Relaxed surfaces of Sr4Nb3O10 (I4/mmm)

Miller indices refer to the conventional cell with roughly a = 4.1 Å, c = 28.9 Å. A slab's termination, or an adsorbate's site, needn't be the most stable one. Unless it was free, the lattice is the bulk crystal's, which may come from another functional.

A (001) slab (6 Nb, 20 O and 8 Sr atoms), relaxed in r2SCAN:
34
Lattice="4.039 0 0 0 8.078 0 0 0 27.5577" pbc="T T F"
O 4.038 4.28 7.761
O 4.038 7.818 7.762
Sr 2.019 6.063 7.882
Sr 2.019 2.041 7.951
O 4.038 2.022 9.479
O 2.019 0.012 9.729
O 2.019 4.035 9.734
Nb 4.038 4.05 9.712
Nb 4.038 8.074 9.705
O 4.038 6.06 9.987
O 4.038 0.228 11.721
O 4.038 3.811 11.723
Sr 2.019 2.018 11.822
Sr 2.019 6.06 11.774
O 4.038 6.057 13.545
O 2.019 4.037 13.759
Nb 4.038 4.037 13.759
O 2.019 8.076 13.757
Nb 4.038 8.076 13.757
O 4.038 2.018 13.97
Sr 2.019 2.021 15.742
Sr 2.019 6.057 15.693
O 4.038 4.267 15.795
O 4.038 7.85 15.792
O 4.038 2.021 17.529
Nb 4.038 0.011 17.803
Nb 4.038 4.035 17.81
O 2.019 4.051 17.787
O 2.019 8.074 17.782
O 4.038 6.061 18.037
Sr 2.019 2.024 19.634
Sr 2.019 6.08 19.565
O 4.038 0.241 19.755
O 4.038 3.779 19.753
